Relaxed crystal structures

BeSiF6 (Imm2), relaxed in r2SCAN:
{"group": "Imm2", "cell": {"a": 4.988, "b": 5.976, "c": 6.085}, "sites": [["Be", "2a", 0, 0, 0], ["Si", "2b", 0, 0.5, 0.1406], ["F", "4c", 0.2595, 0, 0.4669], ["F", "4c", 0.2645, 0, 0.858], ["F", "4d", 0, 0.2101, 0.1528]]}

MgSiF6 (P21/c), relaxed in r2SCAN:
{"group": "P2_1/n", "cell": {"a": 4.983, "b": 5.113, "c": 7.148, "beta": 89.95}, "sites": [["Mg", "2a", 0, 0, 0], ["Si", "2d", 0, 0, 0.5], ["F", "4e", 0.082, 0.013, 0.2707], ["F", "4e", 0.229, 0.3102, -0.0413], ["F", "4e", -0.3136, 0.2301, 0.0402]]}
